Relaxed surfaces of CsSr6N12 (I4/mmm)

Miller indices refer to the conventional cell with roughly a = 3.9 Å, c = 45.9 Å. A slab's termination, or an adsorbate's site, needn't be the most stable one. Unless it was free, the lattice is the bulk crystal's, which may come from another functional.

A (001) slab (4 Cs, 48 N and 24 Sr atoms, net moment 0.3 μB), relaxed in r2SCAN+rVV10:
76
Lattice="5.357 0 0 0 5.357 0 0 0 62.2202" pbc="T T F"
Cs 0 0 8.212
N 0 0 11.119
N 2.679 2.679 11.138
Sr 2.679 0 11.882
Sr 0 2.679 11.882
N 0 0 12.395
N 2.679 2.679 12.406
N 2.679 0 14.306
N 0 2.679 14.306
Sr 0 0 14.931
Sr 2.679 2.679 14.935
N 2.679 0 15.563
N 0 2.679 15.563
N 0 0 17.438
N 2.679 2.679 17.447
Sr 2.679 0 18.087
Sr 0 2.679 18.087
N 0 0 18.698
N 2.679 2.679 18.706
N 2.679 0 20.603
N 0 2.679 20.603
Sr 0 0 21.218
Sr 2.679 2.679 21.221
N 2.679 0 21.862
N 0 2.679 21.862
N 0 0 23.728
N 2.679 2.679 23.731
Sr 2.679 0 24.38
Sr 0 2.679 24.38
N 0 0 24.985
N 2.679 2.679 24.988
N 2.679 0 26.916
N 0 2.679 26.916
Sr 0 0 27.413
Sr 2.679 2.679 27.415
N 2.679 0 28.191
N 0 2.679 28.191
Cs 2.679 0 31.11
Cs 0 2.679 31.11
N 2.679 0 34.029
N 0 2.679 34.029
Sr 0 0 34.805
Sr 2.679 2.679 34.807
N 2.679 0 35.304
N 0 2.679 35.304
N 0 0 37.232
N 2.679 2.679 37.235
Sr 2.679 0 37.84
Sr 0 2.679 37.84
N 0 0 38.489
N 2.679 2.679 38.492
N 2.679 0 40.358
N 0 2.679 40.358
Sr 0 0 40.999
Sr 2.679 2.679 41.002
N 2.679 0 41.617
N 0 2.679 41.617
N 0 0 43.514
N 2.679 2.679 43.523
Sr 2.679 0 44.133
Sr 0 2.679 44.133
N 0 0 44.773
N 2.679 2.679 44.782
N 2.679 0 46.657
N 0 2.679 46.657
Sr 0 0 47.285
Sr 2.679 2.679 47.289
N 2.679 0 47.914
N 0 2.679 47.914
N 0 0 49.814
N 2.679 2.679 49.825
Sr 2.679 0 50.338
Sr 0 2.679 50.338
N 0 0 51.082
N 2.679 2.679 51.101
Cs 2.679 2.679 54.008

A (112) slab (8 Cs, 96 N and 48 Sr atoms), relaxed in r2SCAN+rVV10 with the first 64 atoms held:
152
Lattice="5.357 0 0 0 46.1521 0 0 0 26.6826" pbc="T T F"
Sr 0 2.742 11.28
N 2.679 3.235 11.337
Sr 0 25.818 11.28
N 2.679 26.311 11.337
N 0 5.151 11.561
Sr 2.679 5.755 11.632
N 0 28.227 11.561
Sr 2.679 28.831 11.632
N 0 6.4 11.707
N 0 29.476 11.707
N 2.679 8.253 11.924
N 2.679 31.33 11.924
Sr 0 8.896 11.999
Sr 0 31.972 11.999
N 2.679 9.504 12.07
N 2.679 32.58 12.07
N 0 11.396 12.291
N 0 34.472 12.291
Sr 2.679 12.004 12.362
N 0 12.646 12.437
Sr 2.679 35.08 12.362
N 0 35.722 12.437
N 2.679 14.5 12.654
Sr 0 15.145 12.729
N 2.679 37.576 12.654
Sr 0 38.221 12.729
N 2.679 15.748 12.8
N 2.679 38.825 12.8
N 0 17.665 13.024
N 0 40.741 13.024
Sr 2.679 18.158 13.081
Sr 2.679 41.234 13.081
N 0 18.931 13.172
N 0 42.007 13.172
Cs 0 21.832 13.511
Cs 0 44.909 13.511
N 0 1.657 13.85
N 0 24.734 13.85
Sr 2.679 2.431 13.94
Sr 2.679 25.507 13.94
N 0 2.924 13.998
N 0 26 13.998
N 2.679 4.84 14.222
N 2.679 27.916 14.222
Sr 0 5.444 14.292
Sr 0 28.52 14.292
N 2.679 6.089 14.368
N 2.679 29.165 14.368
N 0 7.943 14.584
N 0 31.019 14.584
Sr 2.679 8.585 14.659
N 0 9.193 14.73
Sr 2.679 31.661 14.659
N 0 32.269 14.73
N 2.679 11.085 14.952
Sr 0 11.693 15.023
N 2.679 34.161 14.952
Sr 0 34.769 15.023
N 2.679 12.335 15.098
N 2.679 35.411 15.098
N 0 14.189 15.314
N 0 37.265 15.314
Sr 2.679 14.834 15.39
Sr 2.679 37.91 15.39
Cs 0 0.423 6.301
Cs 0 23.5 6.301
N 0 2.373 8.575
N 0 25.449 8.576
Sr 2.679 3.126 8.702
N 0 3.621 8.707
Sr 2.679 26.202 8.702
N 0 26.697 8.707
N 2.679 5.52 8.909
N 2.679 28.596 8.909
Sr 0 6.117 9.041
N 2.679 6.76 9.031
Sr 0 29.193 9.041
N 2.679 29.836 9.031
N 0 8.612 9.245
N 0 31.688 9.245
Sr 2.679 9.233 9.41
N 0 9.851 9.39
Sr 2.679 32.309 9.41
N 0 32.927 9.39
N 2.679 11.723 9.612
N 2.679 34.799 9.612
Sr 0 12.323 9.771
N 2.679 12.963 9.752
Sr 0 35.399 9.771
N 2.679 36.04 9.752
N 0 14.827 9.971
N 0 37.903 9.971
Sr 2.679 15.438 10.133
N 0 16.063 10.136
Cs 2.679 22.181 10.128
Sr 2.679 38.514 10.133
N 0 39.139 10.136
Cs 2.679 45.257 10.128
N 2.679 17.944 10.397
N 2.679 41.02 10.397
Sr 0 18.449 10.503
Sr 0 41.525 10.503
N 2.679 19.184 10.572
N 2.679 42.26 10.572
N 2.679 1.972 11.119
N 2.679 25.048 11.12
N 0 15.444 15.463
N 0 38.52 15.463
N 2.679 17.36 15.673
Sr 0 17.856 15.692
N 2.679 40.436 15.673
Sr 0 40.932 15.692
N 2.679 18.624 15.905
N 2.679 41.7 15.905
N 2.679 1.379 16.476
Sr 0 2.134 16.502
N 2.679 24.455 16.476
Sr 0 25.21 16.501
N 2.679 2.622 16.633
N 2.679 25.698 16.633
N 0 4.519 16.885
Sr 2.679 5.144 16.884
N 0 27.595 16.885
Sr 2.679 28.22 16.884
N 0 5.755 17.051
Cs 2.679 21.438 17.088
N 0 28.832 17.051
Cs 2.679 44.514 17.089
Sr 0 8.263 17.249
Sr 0 31.339 17.249
N 2.679 7.62 17.27
N 2.679 30.696 17.27
N 2.679 8.86 17.41
N 2.679 31.936 17.41
N 0 10.733 17.634
Sr 2.679 11.357 17.612
N 0 33.809 17.634
Sr 2.679 34.433 17.612
N 0 11.973 17.78
N 0 35.049 17.78
N 2.679 13.833 17.997
Sr 0 14.478 17.971
N 2.679 36.909 17.997
Sr 0 37.555 17.971
N 2.679 15.075 18.116
N 2.679 38.151 18.116
N 0 16.98 18.309
Sr 2.679 17.46 18.278
N 0 40.056 18.309
Sr 2.679 40.536 18.278
N 0 18.23 18.356
N 0 41.306 18.356

A (111) slab (8 Cs, 96 N and 48 Sr atoms, net moment 0.5 μB), relaxed in r2SCAN+rVV10 with the first 58 atoms held:
152
Lattice="5.357 0 0 2.6785 45.9184 0 0 0 26.9054" pbc="T T F"
Sr 5.357 32.447 11.441
N 2.679 33.058 11.477
N 5.357 34.96 11.588
Sr 2.679 35.571 11.624
N 5.357 36.217 11.661
N 2.679 38.08 11.77
Sr 5.357 38.728 11.808
N 2.679 39.335 11.844
N 5.357 41.261 11.956
Sr 2.679 41.756 11.985
N 5.357 42.534 12.031
Cs 5.357 45.45 12.201
N 2.679 2.447 12.371
Sr 5.357 3.225 12.417
N 2.679 3.72 12.446
N 5.357 5.646 12.558
Sr 2.679 6.253 12.594
N 5.357 6.901 12.632
N 2.679 8.764 12.74
Sr 5.357 9.41 12.778
N 2.679 10.021 12.814
N 5.357 11.923 12.925
Sr 2.679 12.534 12.961
N 5.357 13.179 12.998
N 2.679 15.042 13.107
Sr 5.357 15.69 13.145
N 2.679 16.297 13.181
N 5.357 18.223 13.293
Sr 2.679 18.719 13.322
N 5.357 19.496 13.368
Cs 5.357 22.412 13.538
N 5.357 25.328 13.708
Sr 2.679 26.106 13.754
N 5.357 26.601 13.783
N 2.679 28.527 13.895
Sr 5.357 29.134 13.931
N 2.679 29.782 13.969
N 5.357 31.645 14.077
Sr 2.679 32.291 14.115
N 5.357 32.902 14.151
N 2.679 34.804 14.262
Sr 5.357 35.415 14.298
N 2.679 36.06 14.335
N 5.357 37.923 14.444
Sr 2.679 38.572 14.482
N 5.357 39.178 14.518
N 2.679 41.104 14.63
Sr 5.357 41.6 14.659
N 2.679 42.378 14.704
Cs 2.679 45.293 14.875
N 5.357 2.291 15.045
Sr 2.679 3.068 15.091
N 5.357 3.564 15.12
N 2.679 5.49 15.232
Sr 5.357 6.097 15.268
N 2.679 6.745 15.306
N 5.357 8.608 15.414
Sr 2.679 9.253 15.452
Cs 5.357 23.65 6.274
N 5.357 25.731 8.429
Sr 2.679 26.496 8.509
N 5.357 26.983 8.482
N 2.679 28.9 8.561
Sr 5.357 29.5 8.645
N 2.679 30.144 8.602
N 5.357 32.01 8.701
Cs 2.679 45.663 8.679
Sr 2.679 32.638 8.836
N 5.357 33.255 8.778
N 2.679 35.142 8.894
Sr 5.357 35.747 9.019
N 2.679 36.388 8.962
N 5.357 38.261 9.068
Sr 2.679 38.883 9.204
N 5.357 39.506 9.164
N 2.679 41.418 9.299
Sr 5.357 41.908 9.423
N 2.679 42.669 9.381
N 5.357 2.639 9.721
N 5.357 3.891 9.788
Sr 2.679 3.388 9.855
N 2.679 5.804 9.88
N 2.679 7.052 9.93
Sr 5.357 6.419 9.991
N 5.357 8.93 10.042
N 5.357 10.176 10.116
Sr 2.679 9.556 10.173
N 2.679 12.063 10.229
Cs 2.679 22.562 10.166
N 2.679 13.309 10.3
Sr 5.357 12.673 10.354
N 5.357 15.189 10.41
Sr 2.679 15.809 10.536
N 5.357 16.433 10.505
N 2.679 18.33 10.65
Sr 5.357 18.839 10.729
N 2.679 19.577 10.753
N 2.679 25.488 10.987
Sr 5.357 26.254 11.124
N 2.679 26.764 11.128
N 5.357 28.682 11.21
Sr 2.679 29.295 11.271
N 5.357 29.943 11.267
N 2.679 31.797 11.394
N 5.357 9.87 15.5
N 2.679 11.762 15.621
Sr 5.357 12.377 15.642
N 2.679 13.024 15.692
N 5.357 14.884 15.814
Sr 2.679 15.531 15.808
N 5.357 16.146 15.867
Sr 5.357 18.568 15.946
N 2.679 18.073 15.952
N 2.679 19.349 16.112
Sr 5.357 25.978 16.327
N 2.679 25.222 16.353
N 2.679 26.472 16.437
Sr 2.679 29.005 16.536
N 5.357 28.384 16.569
N 5.357 29.629 16.666
Sr 5.357 32.145 16.72
N 2.679 31.504 16.778
N 2.679 32.751 16.848
Sr 2.679 35.261 16.902
N 5.357 34.643 16.96
N 5.357 35.889 17.034
Cs 2.679 22.234 17.12
N 2.679 37.765 17.148
Sr 5.357 38.4 17.084
N 2.679 39.012 17.196
Sr 2.679 41.43 17.221
N 5.357 40.928 17.289
N 5.357 42.18 17.354
N 2.679 2.156 17.695
Sr 5.357 2.917 17.653
N 2.679 3.407 17.778
N 5.357 5.319 17.911
Sr 2.679 5.942 17.871
N 5.357 6.563 18.007
N 2.679 8.436 18.116
Sr 5.357 9.077 18.058
N 2.679 9.681 18.189
N 5.357 11.567 18.309
Sr 2.679 12.188 18.253
N 5.357 12.812 18.385
Sr 5.357 15.327 18.43
Cs 5.357 45.077 18.39
N 2.679 14.683 18.486
N 2.679 15.93 18.523
Sr 2.679 18.321 18.547
N 5.357 17.845 18.615
N 5.357 19.095 18.582

A (110) slab (8 Cs, 96 N and 48 Sr atoms), relaxed in r2SCAN+rVV10 with the first 76 atoms held:
152
Lattice="5.357 0 0 0 45.8402 0 0 0 24.4155" pbc="T T F"
Cs 0 0 10.869
N 0 2.921 10.869
Sr 2.679 3.7 10.869
N 0 4.196 10.869
N 2.679 6.125 10.869
Sr 0 6.733 10.869
N 2.679 7.383 10.869
N 0 9.249 10.869
Sr 2.679 9.895 10.869
N 0 10.508 10.869
N 2.679 12.412 10.869
Sr 0 13.025 10.869
N 2.679 13.671 10.869
N 0 15.537 10.869
Sr 2.679 16.187 10.869
N 0 16.795 10.869
N 2.679 18.724 10.869
Sr 0 19.22 10.869
N 2.679 19.999 10.869
Cs 2.679 22.92 10.869
N 2.679 25.841 10.869
Sr 0 26.62 10.869
N 2.679 27.116 10.869
N 0 29.045 10.869
Sr 2.679 29.653 10.869
N 0 30.303 10.869
N 2.679 32.169 10.869
Sr 0 32.815 10.869
N 2.679 33.428 10.869
N 0 35.332 10.869
Sr 2.679 35.945 10.869
N 0 36.591 10.869
N 2.679 38.457 10.869
Sr 0 39.107 10.869
N 2.679 39.715 10.869
N 0 41.644 10.869
Sr 2.679 42.141 10.869
N 0 42.919 10.869
Cs 2.679 0 13.547
N 2.679 2.921 13.547
Sr 0 3.7 13.547
N 2.679 4.196 13.547
N 0 6.125 13.547
Sr 2.679 6.733 13.547
N 0 7.383 13.547
N 2.679 9.249 13.547
Sr 0 9.895 13.547
N 2.679 10.508 13.547
N 0 12.412 13.547
Sr 2.679 13.025 13.547
N 0 13.671 13.547
N 2.679 15.537 13.547
Sr 0 16.187 13.547
N 2.679 16.795 13.547
N 0 18.724 13.547
Sr 2.679 19.22 13.547
N 0 19.999 13.547
Cs 0 22.92 13.547
N 0 25.841 13.547
Sr 2.679 26.62 13.547
N 0 27.116 13.547
N 2.679 29.045 13.547
Sr 0 29.653 13.547
N 2.679 30.303 13.547
N 0 32.169 13.547
Sr 2.679 32.815 13.547
N 0 33.428 13.547
N 2.679 35.332 13.547
Sr 0 35.945 13.547
N 2.679 36.591 13.547
N 0 38.457 13.547
Sr 2.679 39.107 13.547
N 0 39.715 13.547
N 2.679 41.644 13.547
Sr 0 42.141 13.547
N 2.679 42.919 13.547
Cs 2.679 0 7.367
Cs 0 22.92 7.367
N 2.679 2.963 8.212
N 2.679 4.217 8.203
N 0 6.135 8.185
N 0 7.383 8.162
N 2.679 9.264 8.164
N 2.679 10.513 8.166
N 0 12.408 8.166
N 0 13.656 8.164
N 2.679 15.537 8.162
N 2.679 16.785 8.185
N 0 18.703 8.204
N 0 19.957 8.212
N 0 25.883 8.212
N 0 27.137 8.204
N 2.679 29.055 8.185
N 2.679 30.303 8.162
N 0 32.184 8.164
N 0 33.433 8.166
N 2.679 35.328 8.166
N 2.679 36.577 8.164
N 0 38.457 8.162
N 0 39.705 8.185
N 2.679 41.623 8.203
N 2.679 42.877 8.212
Sr 0 3.72 8.302
Sr 2.679 6.754 8.261
Sr 0 9.898 8.259
Sr 2.679 13.022 8.259
Sr 0 16.167 8.26
Sr 2.679 19.2 8.302
Sr 2.679 26.64 8.302
Sr 0 29.674 8.26
Sr 2.679 32.819 8.259
Sr 0 35.942 8.259
Sr 2.679 39.087 8.261
Sr 0 42.12 8.302
Sr 2.679 3.72 16.114
Sr 0 19.2 16.114
Sr 0 26.64 16.114
Sr 2.679 42.12 16.114
N 0 2.963 16.204
N 0 4.217 16.212
N 2.679 6.135 16.231
Sr 0 6.754 16.155
Sr 2.679 9.898 16.157
N 0 10.513 16.25
N 2.679 12.408 16.25
Sr 0 13.022 16.157
Sr 2.679 16.167 16.156
N 0 16.785 16.23
N 2.679 18.703 16.211
N 2.679 19.957 16.203
N 2.679 25.883 16.203
N 2.679 27.137 16.211
N 0 29.055 16.23
Sr 2.679 29.674 16.156
Sr 0 32.819 16.157
N 2.679 33.433 16.25
N 0 35.328 16.25
Sr 2.679 35.942 16.157
Sr 0 39.087 16.155
N 2.679 39.705 16.231
N 0 41.623 16.212
N 0 42.877 16.204
N 2.679 7.383 16.254
N 0 9.264 16.251
N 2.679 13.656 16.251
N 0 15.537 16.254
N 0 30.303 16.254
N 2.679 32.184 16.251
N 0 36.577 16.251
N 2.679 38.457 16.254
Cs 0 0 17.049
Cs 2.679 22.92 17.048

A (113) slab (8 Cs, 96 N and 48 Sr atoms, net moment 1.9 μB), relaxed in r2SCAN+rVV10 with the first 65 atoms held:
152
Lattice="5.357 0 0 2.6785 46.5391 0 0 0 28.5628" pbc="T T F"
N 2.679 2.414 12.147
N 5.357 33.388 12.138
N 2.679 18.443 12.238
Sr 5.357 3.182 12.282
Sr 5.357 18.932 12.323
N 2.679 3.671 12.368
N 2.679 19.699 12.458
N 2.679 35.264 12.467
Sr 5.357 35.868 12.573
N 5.357 5.571 12.701
N 2.679 36.504 12.684
Sr 2.679 6.17 12.806
N 5.357 6.809 12.918
Cs 2.679 22.576 12.962
N 5.357 38.342 13.007
Sr 2.679 38.982 13.119
N 2.679 8.647 13.24
N 5.357 39.581 13.224
Sr 5.357 9.284 13.352
N 2.679 9.887 13.457
N 2.679 25.453 13.467
Sr 5.357 26.22 13.601
N 2.679 41.481 13.557
Sr 5.357 41.97 13.643
N 2.679 26.709 13.687
N 5.357 11.763 13.786
N 2.679 42.737 13.777
Sr 2.679 12.367 13.892
N 5.357 13.004 14.004
N 5.357 28.609 14.02
Sr 2.679 29.208 14.125
N 5.357 29.848 14.237
N 2.679 14.842 14.326
Cs 2.679 45.614 14.281
Sr 5.357 15.481 14.438
N 2.679 16.08 14.543
N 2.679 31.686 14.559
Sr 5.357 32.322 14.671
N 5.357 1.952 14.786
N 2.679 32.926 14.777
Sr 2.679 2.719 14.92
N 5.357 17.98 14.876
N 5.357 3.208 15.006
Sr 2.679 18.469 14.962
N 5.357 19.236 15.096
N 5.357 34.802 15.105
Sr 2.679 35.405 15.211
N 2.679 5.108 15.339
N 5.357 36.042 15.323
Sr 5.357 5.707 15.444
N 2.679 6.347 15.556
Cs 5.357 22.113 15.601
N 2.679 37.88 15.645
Sr 5.357 38.52 15.757
N 5.357 8.185 15.878
N 2.679 39.118 15.862
Sr 2.679 8.822 15.99
N 5.357 9.425 16.096
N 5.357 24.99 16.105
Sr 2.679 25.757 16.239
N 5.357 41.018 16.195
N 5.357 26.247 16.325
Sr 2.679 41.508 16.281
N 2.679 11.301 16.425
N 5.357 42.275 16.415
Cs 5.357 1.159 7.184
N 2.679 26.429 8.336
Sr 5.357 27.242 8.457
N 2.679 27.676 8.453
N 5.357 29.604 8.749
Sr 2.679 30.173 8.92
N 5.357 30.836 8.936
Cs 5.357 23.459 9.233
N 2.679 32.663 9.257
Sr 5.357 33.275 9.466
N 2.679 33.89 9.478
N 5.357 2.964 9.581
Sr 2.679 3.712 9.742
N 5.357 4.206 9.765
N 5.357 35.749 9.811
Sr 2.679 36.336 10.004
N 5.357 36.979 10.021
N 2.679 6.093 10.077
Sr 5.357 6.682 10.238
N 2.679 7.325 10.265
N 2.679 38.824 10.349
Sr 5.357 39.426 10.542
N 5.357 9.161 10.586
N 2.679 40.049 10.583
N 5.357 25.948 10.748
Sr 2.679 9.775 10.786
N 5.357 10.391 10.802
N 5.357 41.913 10.947
Cs 5.357 46.155 10.946
Sr 2.679 26.684 11.02
N 2.679 12.255 11.133
N 5.357 27.195 11.067
Sr 2.679 42.41 11.081
N 5.357 43.14 11.198
Sr 5.357 12.84 11.325
N 2.679 13.485 11.34
N 2.679 29.08 11.368
Sr 5.357 29.679 11.504
N 2.679 30.326 11.57
N 5.357 15.323 11.674
Sr 2.679 15.948 11.861
N 5.357 16.552 11.888
N 5.357 32.146 11.909
Sr 2.679 32.788 12.033
Sr 5.357 11.9 16.53
N 2.679 12.544 16.653
N 2.679 28.137 16.675
Sr 5.357 28.743 16.702
N 2.679 29.366 16.889
N 5.357 14.361 16.992
Sr 2.679 15.008 17.059
N 5.357 15.608 17.194
N 5.357 31.206 17.223
Sr 2.679 31.85 17.237
N 2.679 1.517 17.391
N 5.357 32.437 17.43
Sr 5.357 2.27 17.459
N 2.679 17.492 17.496
Sr 5.357 18.003 17.544
N 2.679 2.749 17.622
N 2.679 18.739 17.816
N 2.679 34.297 17.762
Sr 5.357 34.918 17.777
Cs 5.357 45.022 17.801
N 5.357 4.628 17.978
Sr 2.679 5.25 18.014
N 2.679 35.527 17.98
N 5.357 5.853 18.214
N 5.357 37.37 18.303
Sr 2.679 38.012 18.322
N 2.679 7.697 18.541
N 5.357 38.605 18.492
Sr 5.357 8.344 18.555
N 2.679 8.927 18.75
N 2.679 40.486 18.818
Sr 5.357 40.974 18.795
N 2.679 41.736 18.923
N 5.357 10.789 19.085
Sr 2.679 11.405 19.094
N 5.357 12.017 19.304
Cs 2.679 21.228 19.332
N 2.679 13.843 19.626
Sr 5.357 14.508 19.641
N 2.679 15.076 19.812
N 5.357 17.004 20.11
Sr 2.679 17.44 20.105
N 5.357 18.251 20.227

A (114) slab (8 Cs, 96 N and 48 Sr atoms), relaxed in r2SCAN+rVV10 with the first 60 atoms held:
152
Lattice="5.357 0 0 0 47.0756 0 0 0 28.0916" pbc="T T F"
Sr 2.679 19.326 11.9
Sr 0 42.863 11.9
N 0 20.084 12.077
N 2.679 43.622 12.077
N 0 9.006 12.238
N 2.679 32.544 12.238
Sr 2.679 9.635 12.386
Sr 0 33.173 12.386
N 0 10.232 12.525
N 2.679 33.77 12.525
Cs 0 22.928 12.742
Cs 2.679 46.466 12.742
N 2.679 12.087 12.958
N 0 35.624 12.958
Sr 0 12.683 13.098
Sr 2.679 36.221 13.098
N 2.679 13.313 13.245
N 0 36.85 13.245
N 2.679 2.235 13.406
N 0 25.772 13.406
Sr 0 2.993 13.584
Sr 2.679 26.531 13.584
N 2.679 3.477 13.697
N 0 15.13 13.67
N 0 27.014 13.697
N 2.679 38.667 13.67
Sr 2.679 15.762 13.817
Sr 0 39.3 13.817
N 0 16.354 13.956
N 2.679 39.892 13.956
N 0 5.355 14.136
N 2.679 28.893 14.136
Sr 2.679 5.947 14.274
Sr 0 29.485 14.274
N 0 6.579 14.422
N 2.679 18.232 14.395
N 2.679 30.117 14.422
N 0 41.77 14.395
Sr 0 18.716 14.508
Sr 2.679 42.254 14.508
N 2.679 19.474 14.685
N 0 43.012 14.685
N 2.679 8.396 14.847
N 0 31.934 14.847
Sr 0 9.026 14.994
Sr 2.679 32.564 14.994
N 2.679 9.622 15.133
N 0 33.16 15.133
Cs 2.679 22.319 15.35
Cs 0 45.856 15.35
N 0 11.477 15.567
N 2.679 35.015 15.567
Sr 2.679 12.074 15.706
Sr 0 35.611 15.706
N 0 12.703 15.853
N 2.679 36.241 15.853
N 0 1.625 16.015
N 2.679 25.163 16.015
Sr 2.679 2.383 16.192
Sr 0 25.921 16.192
N 2.679 3.502 8.339
N 0 27.04 8.34
Sr 0 4.309 8.508
N 2.679 4.741 8.527
Sr 2.679 27.846 8.508
N 0 28.278 8.527
N 0 6.653 8.935
N 2.679 30.19 8.935
Cs 0 0.491 9.055
Sr 2.679 7.209 9.134
Cs 2.679 24.029 9.055
Sr 0 30.747 9.134
N 0 7.873 9.191
N 2.679 31.41 9.191
N 2.679 9.676 9.612
N 0 33.213 9.612
Sr 0 10.28 9.854
N 2.679 10.89 9.899
Sr 2.679 33.818 9.854
N 0 34.428 9.899
N 0 12.736 10.338
N 2.679 36.274 10.338
Sr 2.679 13.305 10.563
N 0 13.953 10.614
Sr 0 36.842 10.563
N 2.679 37.491 10.614
N 0 2.884 10.72
N 2.679 26.421 10.72
Sr 2.679 3.603 11.033
Sr 0 27.14 11.033
N 0 4.11 11.11
N 2.679 15.765 11.05
N 2.679 27.648 11.11
N 0 39.302 11.05
Sr 0 16.379 11.275
N 2.679 16.98 11.332
Sr 2.679 39.917 11.275
N 0 40.518 11.332
N 2.679 5.974 11.515
N 0 29.511 11.515
Sr 0 6.567 11.687
Sr 2.679 30.104 11.687
N 2.679 7.206 11.787
N 0 18.861 11.797
N 0 30.744 11.788
N 2.679 42.399 11.797
N 0 2.848 16.295
N 2.679 14.503 16.304
N 2.679 26.386 16.295
N 0 38.04 16.304
Sr 0 15.142 16.404
Sr 2.679 38.68 16.404
N 2.679 15.736 16.576
N 0 39.273 16.577
N 2.679 4.729 16.76
Sr 0 5.33 16.817
N 0 28.267 16.76
Sr 2.679 28.867 16.817
N 2.679 5.944 17.041
N 0 17.599 16.982
N 0 29.482 17.041
N 2.679 41.137 16.982
Sr 2.679 18.106 17.058
Sr 0 41.644 17.058
N 0 18.825 17.371
N 2.679 42.363 17.371
N 0 7.756 17.477
Sr 2.679 8.405 17.529
N 2.679 31.293 17.477
Sr 0 31.942 17.529
N 0 8.973 17.754
N 2.679 32.51 17.754
N 2.679 10.819 18.193
Sr 0 11.429 18.237
N 0 34.357 18.193
Sr 2.679 34.966 18.237
N 2.679 12.033 18.48
N 0 35.571 18.48
N 0 13.837 18.9
N 2.679 37.374 18.9
Sr 2.679 14.5 18.957
Cs 0 21.218 19.037
Sr 0 38.038 18.957
Cs 2.679 44.755 19.036
N 0 15.056 19.157
N 2.679 38.594 19.156
N 2.679 16.968 19.564
Sr 0 17.4 19.584
N 0 40.506 19.564
Sr 2.679 40.938 19.583
N 2.679 18.207 19.752
N 0 41.745 19.752

A (111) slab (8 Cs, 96 N and 48 Sr atoms), relaxed in r2SCAN+rVV10 with the first 58 atoms held:
152
Lattice="5.357 0 0 2.6785 45.9184 0 0 0 26.9647" pbc="T T F"
Cs 5.357 45.762 11.477
N 2.679 2.76 11.647
Sr 5.357 3.537 11.693
N 2.679 4.033 11.722
N 5.357 5.959 11.834
Sr 2.679 6.566 11.87
N 5.357 7.214 11.908
N 2.679 9.077 12.016
Sr 5.357 9.722 12.054
N 2.679 10.334 12.09
N 5.357 12.235 12.201
Sr 2.679 12.847 12.237
N 5.357 13.492 12.274
N 2.679 15.355 12.383
Sr 5.357 16.003 12.421
N 2.679 16.61 12.457
N 5.357 18.536 12.569
Sr 2.679 19.031 12.598
N 5.357 19.809 12.643
Cs 5.357 22.725 12.814
N 5.357 25.641 12.984
Sr 2.679 26.418 13.03
N 5.357 26.914 13.059
N 2.679 28.84 13.171
Sr 5.357 29.447 13.207
N 2.679 30.095 13.245
N 5.357 31.958 13.353
Sr 2.679 32.603 13.391
N 5.357 33.215 13.427
N 2.679 35.116 13.538
Sr 5.357 35.728 13.574
N 2.679 36.373 13.611
N 5.357 38.236 13.72
Sr 2.679 38.884 13.758
N 5.357 39.491 13.794
N 2.679 41.417 13.906
Sr 5.357 41.913 13.935
N 2.679 42.69 13.98
Cs 2.679 45.606 14.151
N 5.357 2.603 14.321
Sr 2.679 3.381 14.367
N 5.357 3.877 14.396
N 2.679 5.802 14.508
Sr 5.357 6.409 14.544
N 2.679 7.058 14.581
N 5.357 8.92 14.69
Sr 2.679 9.566 14.728
N 5.357 10.177 14.764
N 2.679 12.079 14.875
Sr 5.357 12.69 14.911
N 2.679 13.336 14.948
N 5.357 15.198 15.057
Sr 2.679 15.847 15.095
N 5.357 16.454 15.13
N 2.679 18.379 15.243
Sr 5.357 18.875 15.272
N 2.679 19.653 15.317
Cs 2.679 22.569 15.488
Cs 5.358 0.137 7.889
N 2.681 35.626 8.161
N 2.68 36.866 8.19
Sr 5.358 36.323 8.271
N 5.358 38.709 8.377
Sr 2.679 39.341 8.492
N 5.357 39.953 8.464
N 2.678 41.886 8.65
Sr 5.357 42.347 8.787
N 2.678 43.134 8.751
N 5.357 2.972 9
Sr 2.679 3.716 9.133
N 5.357 4.224 9.067
N 2.678 6.133 9.156
N 2.678 7.38 9.204
Sr 5.357 6.748 9.269
N 5.357 9.257 9.319
Cs 2.685 22.919 9.288
Sr 2.678 9.884 9.45
N 5.357 10.503 9.392
N 2.678 12.393 9.504
Sr 5.357 13 9.632
N 2.678 13.639 9.573
N 5.356 15.516 9.681
Sr 2.678 16.138 9.816
N 5.356 16.761 9.777
N 2.679 18.672 9.907
Sr 5.357 19.165 10.034
N 2.679 19.923 9.988
N 2.68 25.81 10.323
N 2.68 27.061 10.39
Sr 5.358 26.565 10.472
N 5.358 28.983 10.494
N 5.358 30.231 10.541
Sr 2.679 29.589 10.603
N 2.679 32.088 10.686
N 5.358 35.24 10.737
Sr 5.358 32.726 10.769
N 2.679 33.326 10.788
Sr 2.679 35.867 10.878
N 5.358 36.507 10.866
N 2.679 38.379 11.021
Sr 5.357 39.048 11.105
N 2.679 39.641 11.098
N 5.357 41.559 11.284
Sr 2.679 42.069 11.345
N 5.357 42.846 11.361
N 2.68 25.486 15.605
Sr 5.359 26.262 15.619
N 2.681 26.773 15.681
N 5.359 28.691 15.867
Sr 2.681 29.284 15.859
N 5.359 29.953 15.943
N 2.681 31.825 16.098
Sr 5.36 32.465 16.086
N 2.681 33.092 16.226
N 5.358 35.007 16.176
Sr 2.679 35.606 16.196
N 5.358 36.245 16.279
N 2.679 38.102 16.423
Sr 5.357 38.744 16.362
N 2.679 39.349 16.47
Sr 2.679 41.767 16.493
N 5.357 41.272 16.574
N 5.357 42.524 16.641
Sr 5.357 3.249 16.931
N 2.678 2.491 16.977
N 2.678 3.742 17.058
Sr 2.678 6.275 17.148
N 5.357 5.652 17.187
N 5.357 6.896 17.284
Sr 5.357 9.412 17.333
N 2.678 8.774 17.391
N 2.678 10.021 17.462
Sr 2.678 12.529 17.515
N 5.357 11.91 17.573
N 5.357 13.156 17.647
Sr 5.357 15.665 17.696
Cs 5.356 45.415 17.678
N 2.678 15.033 17.761
N 2.678 16.28 17.809
Sr 2.679 18.697 17.831
N 5.357 18.189 17.898
N 5.358 19.441 17.964
N 5.359 25.199 18.212
Sr 2.681 25.987 18.178
N 5.36 26.448 18.315
N 2.682 28.381 18.501
Sr 5.361 28.993 18.473
N 2.682 29.625 18.588
Sr 2.684 32.011 18.693
N 5.364 31.469 18.772
N 5.367 32.709 18.802
Cs 5.366 22.278 19.075
